Relaxed surfaces of Ge2GaTe (P-3m1)

Miller indices refer to the conventional cell with roughly a = 4.0 Å, c = 15.1 Å. A slab's termination, or an adsorbate's site, needn't be the most stable one. Unless it was free, the lattice is the bulk crystal's, which may come from another functional.

A (0001) slab (2 Ga, 4 Ge and 2 Te atoms), relaxed in r2SCAN:
8
Lattice="4.0524 0 0 -2.0262 3.5095 0 0 0 25.7277" pbc="T T F"
Te 0 2.34 7.13
Ga 2.026 1.17 8.395
Ge 2.026 1.17 10.83
Ge 0 0 11.635
Ge 0 0 14.093
Ge 0 2.34 14.897
Ga 0 2.34 17.332
Te 2.026 1.17 18.598
